Relaxed structures from a DFT study of interstitial C near the interface of SiO2 on the polar faces of 4H-SiC

They can include metastable forms and reference structures, such as a clean host or a free molecule. Learned potentials proposed many of the starting structures, and made any amorphous part.

A periodic cell (C92H8O63Si120, charge +1, net moment 1 μB), relaxed in r2SCAN:
283
Lattice="11.0972 0 0 -0.4268 11.089 0 -0.8096 0.6209 25.9901" pbc="T T T"
C 4.92 1.688 0.632
C 3.16 7.605 0.627
C 7.96 1.052 0.729
C 6.169 6.837 0.652
C 8.276 9.041 0.696
C 10.853 0.115 0.766
C 1.876 2.378 0.785
C 10.015 3.057 0.793
C 7.034 3.899 0.775
C 4.051 4.612 0.767
C 0.954 5.3 0.753
C 9.185 6.073 0.802
C 0.184 8.292 0.798
C 5.304 9.819 0.765
C 2.325 10.564 0.751
Si 6.599 2.186 1.349
Si 2.65 5.922 1.297
Si 7.864 7.33 1.34
Si 4.883 8.078 1.312
Si 1.893 8.828 1.343
Si 7.035 10.329 1.271
Si 1.453 0.65 1.39
Si 3.578 2.817 1.362
Si 0.595 3.576 1.407
Si 8.748 4.325 1.394
Si 5.814 5.151 1.374
Si 9.982 9.506 1.379
Si 4.036 11.049 1.352
Si 9.632 1.368 1.5
Si -0.241 6.598 1.451
C 6.596 2.156 3.233
C 3.617 2.884 3.227
C 5.746 5.12 3.237
C 2.745 5.852 3.185
C 7.876 7.322 3.225
C 4.885 8.068 3.199
C 1.906 8.808 3.23
C 7.034 10.317 3.188
C 4.039 11.041 3.233
C 1.471 0.666 3.267
C 9.603 1.39 3.331
C 0.62 3.61 3.276
C 8.738 4.361 3.264
C -0.224 6.577 3.298
C 10 9.524 3.258
Si 6.596 8.576 3.837
Si 6.175 0.431 3.867
Si 3.182 1.157 3.893
Si 0.209 1.892 3.934
Si 8.303 2.635 3.898
Si 5.322 3.384 3.874
Si 2.33 4.12 3.865
Si 10.445 4.847 3.907
Si 7.457 5.603 3.882
Si 4.461 6.354 3.853
Si 1.482 7.091 3.886
Si 9.578 7.812 3.897
Si 3.612 9.307 3.862
Si 0.616 10.027 3.891
Si 8.727 10.753 3.904
C 4.457 6.346 5.742
C 6.592 8.567 5.734
C 6.172 0.419 5.755
C 3.185 1.165 5.778
C 0.203 1.897 5.802
C 8.299 2.634 5.774
C 5.318 3.382 5.76
C 2.344 4.126 5.756
C 10.445 4.851 5.779
C 7.45 5.601 5.76
C 1.491 7.078 5.764
C 9.583 7.81 5.774
C 3.611 9.303 5.756
C 0.622 10.029 5.779
C 8.725 10.756 5.781
Si 1.48 0.666 6.421
Si 9.579 1.395 6.398
Si 6.591 2.137 6.393
Si 3.616 2.89 6.406
Si 0.637 3.628 6.4
Si 8.731 4.362 6.39
Si 5.736 5.114 6.38
Si 2.764 5.848 6.402
Si -0.22 6.581 6.389
Si 7.866 7.333 6.379
Si 4.889 8.071 6.384
Si 1.91 8.804 6.403
Si 10.01 9.534 6.411
Si 7.017 10.279 6.405
Si 4.042 11.023 6.405
C 7.863 7.336 8.248
C 1.479 0.67 8.301
C 9.578 1.392 8.265
C 6.585 2.127 8.269
C 3.616 2.885 8.294
C 0.643 3.629 8.268
C 8.732 4.359 8.259
C 5.73 5.115 8.254
C 2.761 5.845 8.289
C -0.214 6.585 8.256
C 4.89 8.068 8.271
C 1.909 8.801 8.285
C 10.012 9.537 8.29
C 7.016 10.281 8.293
C 4.038 11.02 8.294
Si 9.162 6.117 8.844
Si 7.876 0.918 8.931
Si 1.911 2.401 8.936
Si 10.037 3.107 8.864
Si 6.994 3.859 8.854
Si 4.037 4.61 8.928
Si 1.052 5.349 8.921
Si 6.166 6.834 8.905
Si 3.192 7.572 8.926
Si 0.199 8.304 8.915
Si 8.298 9.048 8.919
Si 5.312 9.786 8.937
Si 2.334 10.525 8.93
Si -0.664 11.267 8.924
Si 4.887 1.65 8.952
C 10.047 3.094 10.718
C 6.984 3.849 10.701
C 9.161 6.12 10.688
C 7.879 0.922 10.838
C 1.908 2.409 10.833
C 4.041 4.609 10.826
C 1.05 5.345 10.822
C 6.167 6.832 10.799
C 3.196 7.576 10.822
C 0.195 8.297 10.802
C 8.297 9.046 10.81
C 5.312 9.785 10.837
C 2.329 10.526 10.813
C -0.668 11.275 10.811
C 4.884 1.647 10.873
Si 8.731 4.355 11.12
Si 1.473 0.676 11.422
Si 5.772 5.093 11.408
Si 2.768 5.851 11.445
Si -0.258 6.562 11.412
Si 7.882 7.3 11.41
Si 1.899 8.802 11.433
Si 10.014 9.543 11.416
Si 9.587 1.426 11.47
Si 6.607 2.164 11.469
Si 3.606 2.897 11.499
Si 0.6 3.62 11.456
Si 4.902 8.063 11.481
Si 7.022 10.279 11.459
Si 4.023 10.997 11.496
C 8.737 4.338 12.842
C 1.477 0.675 13.276
C 5.815 5.08 13.289
C 2.788 5.865 13.33
C -0.286 6.533 13.313
C 7.901 7.271 13.306
C 1.879 8.795 13.305
C 10.016 9.557 13.284
C 7.022 10.278 13.344
C 9.584 1.452 13.444
C 6.618 2.176 13.402
C 3.588 2.913 13.446
C 0.563 3.62 13.393
C 4.918 8.055 13.423
C 4.019 10.977 13.418
Si 7.638 5.437 13.822
Si 8.356 2.878 13.902
Si 10.199 4.79 13.863
Si 4.547 6.297 13.931
Si 1.426 7.066 13.897
Si 9.596 7.815 13.874
Si 0.618 10.043 13.9
Si 6.17 0.424 13.98
Si 3.162 1.146 13.973
Si 0.228 1.874 14
Si 5.342 3.412 13.977
Si 2.258 4.191 13.973
Si 6.661 8.526 13.986
Si 8.729 10.777 13.95
Si 3.553 9.211 14.058
C 8.725 4.405 15.167
H 1.279 7.133 15.344
O 9.536 7.951 15.506
O 0.672 10.211 15.546
O 6.067 0.418 15.595
O 2.954 1.032 15.607
O 5.47 3.622 15.613
O 2.027 4.5 15.561
O 4.745 6.16 15.567
O 6.984 8.566 15.62
O 8.732 10.523 15.583
O 0.428 1.661 15.662
O 3.315 8.922 15.676
Si 1.528 0.545 16.233
Si 8.481 9.013 16.157
H 8.711 4.446 16.252
Si 5.13 4.909 16.539
Si 2.34 5.119 17.012
H 10.377 1.73 17.069
O 2.383 6.734 17.126
Si 3.047 8.226 17.137
Si 6.213 0.737 17.156
O 7.431 1.779 17.339
O 3.81 4.576 17.419
O 4.872 1.453 17.728
O 6.223 5.277 17.668
O 8.736 8.975 17.728
O 4.503 8.166 17.833
O 1.205 11.491 17.835
O 10 1.52 17.936
O 6.051 10.398 17.888
O 1.301 4.386 18.011
O 2.059 9.091 18.089
Si 8.607 2.171 18.374
O 8.729 3.795 18.472
O 8.92 6.499 18.716
Si 5.549 9.063 18.666
Si 8.369 8.006 18.964
Si 1.458 10.32 18.956
Si 4.495 2.216 19.107
O 6.757 8.072 19.077
O 2.911 2.532 19.161
Si 5.845 5.044 19.265
O 5.377 3.51 19.426
Si 1.744 3.614 19.365
Si 8.684 5.076 19.463
O 0.047 10.024 19.679
O 8.181 1.531 19.804
H 4.84 5.975 19.766
O 4.844 9.57 20.02
O 0.458 2.933 20.074
O 7.211 5.182 20.13
O 2.484 10.66 20.19
O 4.913 1.191 20.281
O 2.286 4.804 20.338
O 9.03 8.603 20.304
O 9.799 4.865 20.613
Si 4.038 10.789 20.682
Si 10.068 9.717 20.84
Si -0.476 3.61 21.225
Si 8.692 1.225 21.296
O 9.235 11.016 21.328
O 0.969 6.811 21.538
Si 1.692 5.376 21.709
O 9.588 2.504 21.773
O -0.271 9.073 22.132
O 7.364 1.011 22.231
O 4.516 10.742 22.241
O 0.592 4.293 22.289
O 2.996 5.657 22.63
Si 0.196 7.645 22.689
Si 5.636 11.587 23.069
O 10.008 6.773 23.187
O 5.255 1.64 23.866
Si 3.909 5.312 23.868
O 1.238 7.798 23.942
O 5.357 6.037 24
O 4.069 3.742 24.065
O 8.874 4.471 24.107
O 9.814 2.06 24.34
O 3.944 8.071 24.27
O 6.719 8.308 24.26
O 2.386 10.063 24.347
O 8.72 10.418 24.331
O 6.163 10.702 24.308
O 0.021 11.238 24.336
O 2.649 1.567 24.355
Si 9.615 5.894 24.472
Si 4.065 2.269 24.719
Si 2.449 8.5 24.746
Si 5.403 7.498 24.755
Si 7.327 9.729 24.832
Si 1.523 11.301 24.897
Si 9.659 11.646 24.89
Si 8.823 3.135 25.052
O 7.47 2.153 25.326
O -0.073 5.714 25.312
O 8.554 6.771 25.345
C 3.012 5.384 25.454
H 1.036 3.018 25.678
H 6.237 4.54 25.669
H -0.655 8.862 25.693
H 4.473 10.46 25.662

A periodic cell (C92H8O63Si120, charge +1, net moment 1 μB), relaxed in r2SCAN:
283
Lattice="11.0972 0 0 -0.4268 11.089 0 -0.8096 0.6209 25.9901" pbc="T T T"
C 4.068 4.644 0.503
C 4.93 1.638 0.649
C 3.165 7.629 0.619
C 10.832 0.106 0.743
C 7.945 1.038 0.735
C 1.923 2.401 0.671
C 0.974 5.285 0.711
C 6.154 6.867 0.693
C 8.268 9.025 0.692
C 2.307 10.576 0.747
C 10.004 3.035 0.769
C 7.028 3.889 0.773
C 9.183 6.063 0.804
C 0.181 8.286 0.79
C 5.292 9.818 0.771
Si 2.759 5.858 1.173
Si 3.693 2.934 1.266
Si 5.745 5.141 1.296
Si 7.849 7.321 1.346
Si 4.874 8.087 1.329
Si 1.89 8.816 1.341
Si 7.023 10.316 1.267
Si 1.415 0.615 1.383
Si 6.596 2.177 1.359
Si 0.542 3.61 1.406
Si 8.726 4.319 1.388
Si -0.233 6.586 1.429
Si 9.971 9.487 1.371
Si 4.031 11.045 1.364
Si 9.615 1.355 1.494
C 2.75 5.844 3.119
C 1.464 0.677 3.243
C 6.592 2.152 3.237
C 3.623 2.901 3.165
C 5.729 5.113 3.192
C 7.875 7.317 3.226
C 4.875 8.072 3.21
C 1.903 8.807 3.223
C 9.998 9.52 3.248
C 7.029 10.31 3.184
C 4.031 11.036 3.235
C 9.597 1.384 3.323
C 0.624 3.595 3.252
C 8.735 4.353 3.255
C -0.219 6.567 3.277
Si 2.346 4.131 3.826
Si 4.45 6.343 3.826
Si 6.59 8.569 3.837
Si 6.169 0.427 3.864
Si 3.187 1.177 3.858
Si 0.199 1.887 3.926
Si 8.296 2.631 3.894
Si 5.317 3.391 3.854
Si 10.438 4.847 3.892
Si 7.438 5.596 3.857
Si 1.497 7.073 3.852
Si 9.579 7.802 3.887
Si 3.606 9.305 3.866
Si 0.615 10.021 3.878
Si 8.72 10.746 3.899
C 5.312 3.381 5.745
C 2.341 4.125 5.728
C 7.443 5.595 5.743
C 4.453 6.343 5.725
C 1.493 7.074 5.742
C 6.59 8.564 5.732
C 6.168 0.416 5.751
C 3.181 1.173 5.753
C 0.199 1.896 5.79
C 8.297 2.631 5.768
C 10.445 4.847 5.763
C 9.585 7.806 5.764
C 3.607 9.304 5.755
C 0.621 10.032 5.766
C 8.722 10.754 5.774
Si 1.481 0.669 6.408
Si 9.576 1.394 6.393
Si 6.585 2.136 6.384
Si 3.612 2.893 6.391
Si 0.64 3.628 6.387
Si 8.727 4.36 6.378
Si 5.73 5.113 6.368
Si 2.762 5.846 6.386
Si -0.216 6.579 6.375
Si 7.864 7.327 6.367
Si 4.884 8.067 6.375
Si 1.908 8.799 6.393
Si 10.009 9.532 6.402
Si 7.014 10.276 6.4
Si 4.036 11.026 6.394
C 8.732 4.359 8.249
C 5.727 5.114 8.245
C -0.213 6.583 8.246
C 7.863 7.334 8.238
C 1.479 0.672 8.291
C 9.577 1.393 8.259
C 6.581 2.129 8.261
C 3.613 2.888 8.284
C 0.644 3.63 8.258
C 2.759 5.843 8.279
C 4.886 8.066 8.266
C 1.906 8.799 8.278
C 10.012 9.537 8.281
C 7.014 10.281 8.287
C 4.034 11.023 8.286
Si 6.993 3.86 8.845
Si 9.162 6.116 8.835
Si 7.874 0.919 8.924
Si 4.882 1.654 8.946
Si 1.91 2.403 8.932
Si 10.039 3.108 8.859
Si 4.034 4.611 8.925
Si 1.053 5.349 8.918
Si 6.164 6.834 8.897
Si 3.189 7.568 8.923
Si 0.198 8.303 8.908
Si 8.296 9.048 8.911
Si 5.309 9.786 8.928
Si 2.331 10.525 8.922
Si -0.664 11.268 8.916
C 10.051 3.098 10.717
C 6.985 3.851 10.694
C 9.162 6.122 10.681
C 7.878 0.925 10.831
C 1.907 2.412 10.834
C 4.038 4.612 10.828
C 1.051 5.346 10.824
C 6.166 6.833 10.791
C 3.192 7.571 10.825
C 0.193 8.298 10.796
C 8.296 9.048 10.802
C 5.309 9.787 10.829
C 2.326 10.527 10.807
C -0.668 11.277 10.804
C 4.88 1.653 10.871
Si 8.732 4.357 11.116
Si 1.472 0.678 11.42
Si 5.771 5.095 11.402
Si -0.258 6.564 11.41
Si 7.882 7.302 11.402
Si 1.896 8.802 11.43
Si 10.013 9.545 11.409
Si 9.587 1.428 11.464
Si 6.606 2.166 11.461
Si 3.601 2.904 11.509
Si 0.603 3.624 11.467
Si 2.764 5.847 11.465
Si 4.901 8.063 11.475
Si 7.02 10.282 11.451
Si 4.021 11 11.488
C 8.738 4.341 12.839
C 1.476 0.68 13.276
C 5.815 5.082 13.281
C -0.286 6.537 13.31
C 7.9 7.274 13.297
C 1.877 8.799 13.302
C 10.016 9.561 13.277
C 7.021 10.282 13.338
C 9.584 1.456 13.44
C 6.619 2.178 13.393
C 0.565 3.628 13.419
C 2.783 5.862 13.369
C 4.919 8.057 13.416
C 4.019 10.982 13.407
C 3.583 2.923 13.469
Si 7.636 5.441 13.814
Si 8.355 2.882 13.897
Si 10.195 4.796 13.867
Si 4.553 6.301 13.937
Si 1.42 7.075 13.91
Si 9.596 7.818 13.864
Si 0.618 10.048 13.899
Si 8.729 10.781 13.943
Si 6.168 0.429 13.973
Si 3.163 1.149 13.973
Si 0.226 1.877 14.006
Si 5.347 3.414 13.975
Si 6.662 8.53 13.979
Si 3.556 9.219 14.043
Si 2.247 4.197 14.052
C 8.718 4.41 15.164
H 1.26 7.15 15.357
O 9.538 7.954 15.495
O 0.672 10.216 15.546
O 6.05 0.431 15.589
O 2.96 1.031 15.605
O 5.508 3.623 15.608
O 4.789 6.164 15.567
O 6.988 8.571 15.612
O 8.734 10.529 15.576
O 0.43 1.664 15.667
O 1.996 4.48 15.669
O 3.325 8.945 15.661
Si 8.487 9.018 16.146
Si 1.534 0.549 16.234
H 8.699 4.451 16.25
Si 5.185 4.913 16.534
Si 6.222 0.744 17.149
H 10.403 1.744 17.106
Si 2.399 5.134 17.104
O 2.439 6.749 17.106
Si 3.078 8.245 17.119
O 7.446 1.785 17.31
O 3.879 4.57 17.425
O 6.277 5.279 17.663
O 8.757 8.973 17.715
O 4.887 1.447 17.761
O 4.542 8.175 17.789
O 1.225 11.509 17.836
O 6.087 10.403 17.869
O 10.012 1.523 17.964
O 2.091 9.106 18.075
O 1.496 4.577 18.329
Si 8.601 2.152 18.379
O 8.726 3.773 18.516
Si 5.581 9.062 18.634
O 8.953 6.487 18.691
Si 8.392 7.99 18.94
Si 1.478 10.327 18.943
O 6.78 8.062 19.051
Si 4.562 2.212 19.155
O 2.997 2.593 19.285
Si 5.885 5.039 19.259
O 5.492 3.482 19.426
Si 8.702 5.082 19.471
Si 1.885 3.694 19.642
H 4.835 5.934 19.737
O 0.063 10.021 19.655
O 8.146 1.455 19.773
O 4.853 9.551 19.979
O 7.234 5.233 20.138
O 0.531 2.989 20.192
O 2.501 10.668 20.177
O 4.968 1.163 20.311
O 9.048 8.583 20.283
O 9.808 4.878 20.632
Si 4.057 10.759 20.667
Si 10.085 9.697 20.813
O 2.434 4.647 20.872
Si 8.661 1.17 21.268
Si -0.523 3.603 21.266
O 9.245 10.989 21.317
O 9.52 2.48 21.72
O 1.058 6.706 21.746
O -0.236 9.036 22.083
O 7.347 0.94 22.216
Si 1.652 5.252 22.155
O 4.518 10.649 22.224
O 0.404 4.219 22.485
Si 0.198 7.644 22.744
Si 5.62 11.509 23.055
O 9.98 6.785 23.2
O 2.526 5.502 23.502
O 5.201 1.537 23.84
O 1.137 7.91 24.049
O 8.825 4.453 24.095
O 4.131 3.7 24.222
O 9.688 2.002 24.292
O 5.074 5.991 24.307
O 3.933 8.189 24.265
O 6.68 8.23 24.276
O 2.374 10.12 24.326
O 8.718 10.338 24.326
O 6.169 10.648 24.3
O -0.009 11.277 24.317
O 2.609 1.601 24.38
H 0.567 3.148 24.4
Si 9.589 5.867 24.455
Si 3.677 5.173 24.595
Si 4.086 2.208 24.753
Si 5.315 7.513 24.813
Si 2.437 8.56 24.757
Si 7.312 9.655 24.827
Si 1.488 11.316 24.894
Si 9.607 11.607 24.865
Si 8.751 3.112 25.031
O 7.397 2.156 25.328
C 1.088 3.266 25.339
O -0.085 5.609 25.285
O 8.576 6.767 25.35
H 6.242 4.497 25.668
H -0.648 8.857 25.685
H 4.456 10.45 25.668

A periodic cell (C92H8O63Si120, charge +1, net moment 1 μB), relaxed in r2SCAN:
283
Lattice="11.0972 0 0 -0.4268 11.089 0 -0.8096 0.6209 25.9901" pbc="T T T"
C 4.051 4.635 0.482
C 4.922 1.624 0.635
C 3.151 7.604 0.635
C 7.946 1.029 0.737
C 6.151 6.856 0.695
C 8.264 9.023 0.693
C 2.307 10.542 0.747
C 10.841 0.105 0.753
C 1.879 2.357 0.779
C 10.002 3.047 0.759
C 7.02 3.875 0.77
C 0.991 5.328 0.768
C 9.165 6.056 0.8
C 0.172 8.28 0.799
C 5.289 9.804 0.771
Si 3.622 2.892 1.22
Si 2.78 5.844 1.213
Si 6.579 2.164 1.345
Si 5.729 5.123 1.282
Si 4.867 8.077 1.327
Si 1.885 8.808 1.345
Si 7.017 10.312 1.267
Si 1.45 0.638 1.385
Si 0.592 3.546 1.395
Si 8.72 4.306 1.383
Si -0.242 6.585 1.437
Si 7.837 7.325 1.35
Si 9.969 9.495 1.37
Si 4.021 11.034 1.351
Si 9.622 1.352 1.485
C 2.757 5.838 3.144
C 6.585 2.144 3.23
C 3.615 2.893 3.155
C 5.721 5.105 3.187
C 7.868 7.314 3.229
C 4.871 8.066 3.212
C 1.896 8.797 3.23
C 7.025 10.305 3.186
C 4.026 11.028 3.232
C 1.46 0.656 3.261
C 9.595 1.384 3.32
C 0.61 3.608 3.258
C 8.728 4.349 3.253
C -0.235 6.568 3.285
C 9.991 9.516 3.252
Si 5.303 3.381 3.839
Si 2.341 4.118 3.823
Si 7.43 5.589 3.85
Si 4.452 6.338 3.832
Si 6.583 8.568 3.835
Si 6.161 0.422 3.857
Si 3.179 1.172 3.851
Si 0.202 1.884 3.917
Si 8.289 2.625 3.885
Si 10.433 4.841 3.892
Si 1.491 7.068 3.854
Si 9.572 7.803 3.89
Si 3.599 9.301 3.862
Si 0.609 10.018 3.882
Si 8.717 10.746 3.893
C 6.164 0.411 5.749
C 5.308 3.376 5.739
C 2.337 4.118 5.731
C 7.437 5.59 5.74
C 4.452 6.338 5.73
C 1.487 7.067 5.746
C 6.585 8.56 5.732
C 3.179 1.167 5.754
C 0.195 1.893 5.789
C 8.291 2.626 5.764
C 10.437 4.845 5.766
C 9.578 7.803 5.769
C 3.602 9.298 5.756
C 0.615 10.023 5.773
C 8.719 10.751 5.773
Si 1.477 0.663 6.402
Si 9.573 1.391 6.385
Si 6.58 2.131 6.376
Si 3.609 2.885 6.386
Si 0.634 3.623 6.382
Si 8.722 4.355 6.372
Si 5.727 5.104 6.362
Si 2.759 5.837 6.382
Si -0.222 6.574 6.373
Si 7.859 7.322 6.364
Si 4.881 8.063 6.373
Si 1.902 8.793 6.391
Si 10.005 9.527 6.401
Si 7.01 10.273 6.395
Si 4.032 11.02 6.389
C 8.726 4.355 8.248
C 5.723 5.109 8.244
C -0.217 6.579 8.247
C 7.858 7.33 8.238
C 1.475 0.668 8.29
C 9.573 1.389 8.257
C 6.577 2.124 8.258
C 3.61 2.882 8.283
C 0.64 3.626 8.258
C 2.755 5.839 8.278
C 4.883 8.062 8.266
C 1.903 8.794 8.279
C 10.007 9.533 8.283
C 7.011 10.277 8.285
C 4.03 11.018 8.285
Si 6.99 3.853 8.842
Si 9.159 6.111 8.832
Si 7.872 0.914 8.92
Si 4.88 1.648 8.942
Si 1.907 2.397 8.927
Si 10.036 3.103 8.855
Si 4.031 4.604 8.92
Si 1.05 5.343 8.915
Si 6.161 6.828 8.894
Si 3.186 7.563 8.92
Si 0.195 8.298 8.907
Si 8.294 9.042 8.909
Si 5.306 9.781 8.925
Si 2.329 10.519 8.919
Si -0.667 11.263 8.913
C 10.048 3.092 10.715
C 6.981 3.846 10.691
C 9.158 6.118 10.68
C 7.875 0.921 10.829
C 1.904 2.408 10.831
C 4.035 4.608 10.824
C 1.048 5.342 10.821
C 6.163 6.829 10.789
C 3.19 7.568 10.822
C 0.19 8.294 10.795
C 8.293 9.043 10.801
C 5.307 9.783 10.827
C 2.323 10.523 10.805
C -0.672 11.273 10.803
C 4.878 1.648 10.867
Si 8.726 4.355 11.113
Si 1.468 0.675 11.419
Si 5.767 5.093 11.399
Si -0.262 6.561 11.409
Si 7.877 7.299 11.401
Si 1.893 8.8 11.429
Si 10.009 9.543 11.409
Si 9.582 1.425 11.466
Si 6.601 2.163 11.462
Si 3.598 2.9 11.505
Si 0.599 3.621 11.464
Si 2.761 5.846 11.459
Si 4.898 8.061 11.473
Si 7.016 10.278 11.45
Si 4.017 10.998 11.487
C 8.738 4.334 12.836
C 1.475 0.675 13.273
C 5.815 5.077 13.276
C -0.287 6.532 13.308
C 7.9 7.268 13.295
C 1.877 8.795 13.302
C 10.015 9.556 13.276
C 7.021 10.276 13.334
C 9.583 1.45 13.44
C 6.617 2.173 13.393
C 0.564 3.623 13.411
C 2.784 5.86 13.357
C 4.918 8.055 13.412
C 4.017 10.979 13.404
C 3.583 2.917 13.461
Si 7.635 5.436 13.814
Si 8.353 2.877 13.899
Si 10.193 4.792 13.866
Si 4.553 6.299 13.931
Si 1.42 7.071 13.907
Si 9.594 7.814 13.866
Si 0.616 10.044 13.9
Si 8.727 10.776 13.946
Si 6.167 0.422 13.972
Si 3.162 1.146 13.973
Si 0.225 1.873 14.006
Si 5.345 3.412 13.975
Si 2.249 4.194 14.034
Si 6.66 8.525 13.979
Si 3.555 9.216 14.046
C 8.717 4.407 15.162
H 1.259 7.145 15.352
O 9.536 7.948 15.495
O 0.671 10.213 15.545
O 6.055 0.408 15.584
O 2.958 1.027 15.603
O 5.505 3.627 15.605
O 2.005 4.486 15.639
O 4.793 6.168 15.558
O 6.987 8.563 15.61
O 8.731 10.52 15.576
O 0.433 1.662 15.664
O 3.332 8.947 15.662
Si 1.533 0.546 16.237
H 8.697 4.447 16.247
Si 8.484 9.01 16.151
Si 5.185 4.92 16.532
Si 6.23 0.723 17.145
H 10.409 1.742 17.111
Si 2.396 5.141 17.075
O 2.437 6.756 17.09
Si 3.084 8.248 17.124
O 7.451 1.767 17.296
O 3.874 4.584 17.413
O 4.892 1.426 17.741
O 6.279 5.29 17.655
O 8.753 8.963 17.718
O 4.545 8.172 17.799
O 1.22 11.502 17.836
O 6.098 10.386 17.868
O 10.007 1.496 17.956
O 2.097 9.109 18.075
O 1.461 4.552 18.249
Si 8.601 2.139 18.37
O 8.723 3.763 18.477
Si 5.585 9.057 18.65
O 8.949 6.473 18.673
Si 8.396 7.975 18.944
Si 1.481 10.326 18.951
Si 4.565 2.206 19.127
O 6.785 8.057 19.066
O 3 2.586 19.219
Si 5.893 5.034 19.252
O 5.497 3.477 19.387
Si 8.71 5.062 19.448
Si 1.88 3.684 19.564
H 4.849 5.928 19.74
O 0.07 10.009 19.663
O 8.144 1.458 19.769
O 4.859 9.56 19.99
O 0.54 2.952 20.104
O 7.246 5.211 20.126
O 2.506 10.672 20.178
O 4.968 1.172 20.295
O 9.071 8.553 20.283
O 9.823 4.845 20.592
O 2.443 4.692 20.731
Si 4.06 10.772 20.673
Si 10.09 9.683 20.819
Si -0.477 3.574 21.211
Si 8.673 1.168 21.262
O 9.232 10.968 21.299
O 9.565 2.46 21.697
O 1.019 6.708 21.705
Si 1.701 5.268 22.055
O -0.238 9.034 22.102
O 7.363 0.951 22.217
O 4.519 10.685 22.23
O 0.491 4.199 22.361
Si 0.17 7.618 22.729
Si 5.626 11.546 23.058
O 9.911 6.788 23.155
O 2.718 5.599 23.279
O 5.237 1.609 23.821
O 8.707 4.434 24.06
O 1.091 7.807 24.074
O 4.014 3.686 24.213
O 9.736 2.031 24.304
O 5.126 5.96 24.325
O 3.901 8.121 24.279
O 6.655 8.254 24.27
O 2.315 10.038 24.313
O 8.695 10.371 24.33
O 6.146 10.669 24.306
O -0.018 11.242 24.323
O 2.639 1.518 24.35
Si 9.442 5.864 24.379
Si 3.676 5.195 24.53
Si 4.063 2.192 24.736
O 0.811 4.887 24.75
Si 5.314 7.496 24.815
Si 2.4 8.495 24.766
Si 7.295 9.679 24.827
Si 1.483 11.279 24.89
Si 9.617 11.625 24.874
Si 8.751 3.101 25.025
O 7.417 2.122 25.33
O 8.502 6.769 25.347
C -0.009 5.556 25.353
H 0.994 2.946 25.677
H 6.238 4.483 25.666
H -0.656 8.854 25.694
H 4.45 10.433 25.667
